Relaxed structures from a DFT study of interstitial F in amorphous In-Zn oxide (In:Zn = 5:1)

They can include metastable forms and reference structures, such as a clean host or a free molecule. Learned potentials proposed many of the starting structures, and made any amorphous part.

A periodic cell (FIn60O102Zn12, charge -1), relaxed in r2SCAN:
175
Lattice="13.2983 0 0 0 13.2983 0 0 0 13.2983" pbc="T T T"
O 5.933 11.231 0.044
Zn 6.327 13.155 0.23
In 12.516 5.33 0.267
O 11.045 6.888 0.374
In 7.885 10.38 0.388
In 0.691 11.703 0.374
O 0.809 0.66 0.546
O 0.499 3.698 0.539
In 6.828 5.435 0.496
In 4.269 7.506 0.497
O 8.508 8.331 0.551
In 10.959 9.023 0.771
O 2.947 12.169 0.78
O 3.281 2.672 0.854
O 0.64 6.761 0.941
In 10.157 13.033 0.879
O 13.043 9.772 0.984
O 2.957 8.965 1.095
O 9.875 10.838 1.155
F 12.09 12.282 1.297
O 3.356 5.558 1.437
Zn 10.461 3.423 1.686
O 5.92 7.122 1.745
O 6.107 0.949 1.81
O 11.466 1.548 1.764
O 8.584 5.739 1.924
In 5.066 2.672 2.047
In 1.843 3.748 2.124
O 6.055 4.494 2.29
O 11.654 4.832 2.346
Zn 10.461 6.386 2.398
In 7.847 7.827 2.53
In 0.053 0.5 2.581
O 8.917 2.719 2.571
O 7.58 9.99 2.634
O 0.947 11.783 2.601
In 1.274 7.195 2.799
O 10.225 8.358 2.821
Zn 2.894 11.908 2.777
O 9.314 13.005 2.828
Zn 4.738 5.93 2.911
Zn 13.111 10.254 2.967
In 7.565 1.002 3.218
In 9.544 10.764 3.245
O 0.867 2.277 3.284
In 7.814 4.387 3.422
O 3.568 3.229 3.48
O 1.072 5.211 3.565
In 10.508 1.409 3.713
O 3.207 0.216 3.785
O 3.06 7.373 3.79
O 0.05 8.5 3.771
O 4.183 10.94 3.876
O 12.047 0.065 4.089
O 11.462 10.473 4.134
O 6.441 2.641 4.283
O 7.627 6.71 4.326
In 12.372 4.633 4.362
In 6.475 10.584 4.397
O 6.666 12.722 4.368
O 10.961 6.212 4.639
O 5.694 8.729 4.729
In 2.271 1.796 4.758
O 4.723 5.532 4.848
In 11.474 8.32 4.759
In 3.663 9.121 4.761
O 11.323 2.932 4.883
O 8.786 1.353 4.95
In 2.544 5.501 5.066
O 8.558 10.886 5.135
In 4.694 12.885 5.107
In 4.763 3.444 5.267
O 8.336 4.362 5.386
Zn 6.036 6.977 5.423
In 11.941 11.985 5.569
In 9.114 6.208 5.778
In 8.384 12.888 5.927
O 4.156 1.419 5.979
O 2.652 3.631 6.019
O 9.764 8.247 6.062
O 0.782 1.307 6.19
O 0.023 4.785 6.247
In 7.58 2.644 6.271
O 10.61 0.127 6.539
O 0.387 11.441 6.533
O 5.429 11.46 6.471
O 2.086 6.725 6.568
In 11.04 2.177 6.768
O 12.449 8.166 6.783
O 3.268 9.296 6.763
Zn 9.164 10.016 6.86
O 7.043 0.808 7.147
O 11.038 10.775 7.145
O 5.663 3.548 7.22
In 0.947 3.16 7.313
O 5.655 7.082 7.335
O 9.243 2.864 7.502
In 0.2 6.471 7.484
In 1.056 13.149 7.641
O 8.554 11.79 7.731
O 8.956 6.161 7.917
In 3.459 7.472 7.875
In 12.858 9.962 7.86
In 4.431 1.789 7.996
In 10.454 7.661 8.034
In 4.071 10.737 8.057
O 12.315 2.746 8.224
In 6.644 12.31 8.293
In 10.499 12.412 8.427
O 2.253 1.741 8.472
In 5.809 5.257 8.517
Zn 6.866 8.398 8.508
O 8.718 9.005 8.556
O 2.416 11.917 8.607
O 4.734 13.077 8.591
O 11.875 6.152 8.863
O 6.016 10.237 8.935
O 12.63 12.931 8.876
O 1.393 7.184 9.101
O 0.995 4.203 9.227
O 3.974 5.917 9.359
O 11.46 8.966 9.364
In 8.91 2.623 9.451
O 3.732 8.873 9.474
O 0.574 10.287 9.644
O 10.008 0.844 9.674
O 7.174 4.071 9.708
In 12.162 4.141 9.813
O 6.653 6.919 9.842
O 4.812 2.238 10.001
In 8.516 5.776 10.017
O 10.083 4.155 10.299
In 1.747 2.42 10.387
In 1.845 8.789 10.381
O 10.239 11.661 10.401
O 6.851 12.688 10.444
In 1.779 5.676 10.547
In 9.574 9.595 10.451
In 4.658 0.161 10.634
In 1.816 11.858 10.595
In 11.997 0.306 10.722
O 9.733 7.269 10.831
In 11.857 7.292 10.786
In 4.77 7.352 10.796
In 6.057 10.602 11.046
O 13.006 2.2 11.071
Zn 12.454 10.275 11.145
O 4.077 11.485 11.088
O 2.457 0.563 11.228
In 8.818 13.146 11.216
In 6.264 2.786 11.346
O 8.236 2.103 11.445
O 12.91 5.505 11.4
O 2.613 3.987 11.454
O 0.104 8.41 11.534
O 7.944 10.093 11.599
O 13.231 12.07 11.686
O 2.672 7.241 11.776
O 10.979 9.401 12.029
Zn 9.433 3.651 12.145
O 5.032 8.925 12.2
O 1.92 10.321 12.198
O 8.289 5.278 12.283
O 10.892 0.674 12.45
O 5.027 0.916 12.527
O 5.147 6.084 12.494
Zn 9.285 6.931 12.765
In 3.836 4.44 12.988
O 11.029 3.692 13.149
In 3.891 10.556 13.103
In 12.541 2.103 13.198
O 5.8 3.598 13.152
O 8.27 12.746 13.201
In 2.942 0.82 13.292
In 1.177 8.492 13.28

A periodic cell (FIn60O102Zn12, charge -1), relaxed in HSE06:
175
Lattice="13.2983 0 0 0 13.2983 0 0 0 13.2983" pbc="T T T"
O 5.945 11.189 0.062
In 12.524 5.332 0.27
Zn 6.328 13.122 0.255
O 11.049 6.888 0.372
In 7.881 10.336 0.374
In 0.684 11.692 0.385
In 6.827 5.413 0.488
In 4.293 7.494 0.49
O 0.792 0.642 0.557
O 0.484 3.695 0.568
O 8.476 8.3 0.553
O 3.263 2.658 0.826
In 10.971 9.023 0.766
O 2.902 12.121 0.787
O 0.643 6.769 0.948
In 10.143 13.014 0.866
O 13.056 9.763 0.972
O 2.982 8.945 1.056
O 9.848 10.816 1.152
F 12.066 12.258 1.297
O 3.374 5.523 1.418
Zn 10.499 3.417 1.712
O 5.925 7.069 1.737
O 6.148 0.956 1.823
O 11.481 1.544 1.779
O 8.574 5.719 1.938
In 5.052 2.633 1.977
In 1.851 3.716 2.131
O 6.096 4.414 2.251
O 11.663 4.851 2.368
Zn 10.455 6.389 2.375
In 7.844 7.803 2.523
In 0.038 0.488 2.589
O 8.946 2.709 2.598
O 7.581 9.962 2.632
O 0.923 11.784 2.614
In 1.227 7.179 2.819
O 10.235 8.355 2.801
Zn 2.878 11.901 2.799
O 9.308 13.002 2.809
Zn 4.759 5.822 2.863
Zn 13.085 10.255 2.966
In 7.569 1.003 3.245
In 9.526 10.769 3.239
O 0.914 2.227 3.275
O 3.609 3.179 3.45
In 7.829 4.354 3.424
O 1.08 5.191 3.569
In 10.508 1.395 3.712
O 2.982 7.407 3.831
O 0.003 8.493 3.757
O 3.184 0.169 3.866
O 4.189 10.924 3.877
O 12.042 0.064 4.105
O 11.431 10.482 4.14
O 6.472 2.643 4.329
O 7.636 6.737 4.331
In 6.457 10.589 4.344
In 12.359 4.648 4.385
O 6.641 12.714 4.375
O 10.963 6.221 4.668
O 5.684 8.757 4.747
In 2.277 1.784 4.778
O 4.713 5.516 4.8
In 11.455 8.326 4.753
In 3.66 9.127 4.772
O 11.342 2.921 4.874
O 8.8 1.325 4.954
In 2.551 5.52 5.057
O 8.534 10.9 5.123
In 4.695 12.896 5.152
In 4.76 3.428 5.254
O 8.321 4.383 5.391
Zn 6.018 6.985 5.392
In 11.921 11.983 5.577
In 9.114 6.223 5.77
In 8.364 12.883 5.936
O 4.163 1.437 6.008
O 2.638 3.636 5.971
O 9.771 8.263 6.061
O 0.809 1.316 6.23
In 7.583 2.646 6.27
O 0.018 4.803 6.257
O 5.38 11.496 6.523
O 10.622 0.132 6.558
O 2.111 6.677 6.606
O 0.357 11.456 6.55
In 11.054 2.173 6.753
O 12.458 8.187 6.789
O 3.267 9.29 6.767
Zn 9.156 10.035 6.86
O 7.044 0.808 7.129
O 5.644 3.566 7.219
O 11.03 10.791 7.164
In 0.958 3.181 7.316
O 5.649 7.087 7.311
O 9.252 2.838 7.486
In 0.207 6.494 7.477
O 8.533 11.811 7.737
In 1.039 13.145 7.657
O 9.001 6.184 7.901
In 3.465 7.477 7.881
In 12.847 9.978 7.869
In 4.42 1.821 8.029
In 10.47 7.693 8.019
In 4.052 10.729 8.066
O 12.307 2.78 8.204
In 6.617 12.335 8.3
In 10.487 12.426 8.435
O 2.268 1.799 8.493
In 5.81 5.291 8.476
Zn 6.862 8.432 8.521
O 8.727 9.015 8.561
O 2.423 11.94 8.611
O 4.742 13.142 8.648
O 11.888 6.18 8.856
O 5.996 10.258 8.945
O 12.623 12.942 8.895
O 1.389 7.18 9.107
O 0.979 4.21 9.233
O 4 5.93 9.349
In 8.985 2.64 9.438
O 11.458 8.974 9.37
O 3.722 8.869 9.471
O 7.218 4.132 9.637
O 0.591 10.282 9.632
O 10.024 0.847 9.695
In 12.167 4.178 9.779
O 6.654 6.932 9.823
O 4.871 2.259 10.037
In 8.532 5.819 9.977
O 10.105 4.189 10.282
In 1.724 2.423 10.402
In 1.843 8.782 10.379
O 10.203 11.671 10.393
In 9.578 9.609 10.454
O 6.855 12.684 10.451
In 1.755 5.681 10.55
In 1.842 11.854 10.601
In 4.688 0.198 10.686
In 12.011 0.291 10.746
In 4.767 7.347 10.792
O 9.748 7.269 10.832
In 11.863 7.298 10.771
In 6.058 10.611 11.048
O 13.009 2.18 11.089
O 4.093 11.502 11.099
O 2.443 0.567 11.223
In 6.345 2.957 11.245
Zn 12.481 10.258 11.157
In 8.805 13.16 11.2
O 8.251 2.151 11.393
O 2.591 3.999 11.445
O 12.897 5.512 11.399
O 0.103 8.402 11.538
O 7.931 10.06 11.592
O 13.254 12.053 11.692
O 2.663 7.231 11.756
O 10.975 9.415 12.034
Zn 9.464 3.688 12.129
O 5.029 8.915 12.183
O 1.934 10.296 12.168
O 8.271 5.277 12.272
O 10.919 0.663 12.47
O 5.139 6.075 12.486
O 4.936 0.804 12.625
Zn 9.287 6.93 12.755
In 3.828 4.424 12.963
O 5.788 3.59 13.084
In 3.892 10.548 13.087
In 12.541 2.101 13.208
O 11.036 3.693 13.166
O 8.279 12.761 13.172
In 2.902 0.781 13.294
In 1.196 8.48 13.272
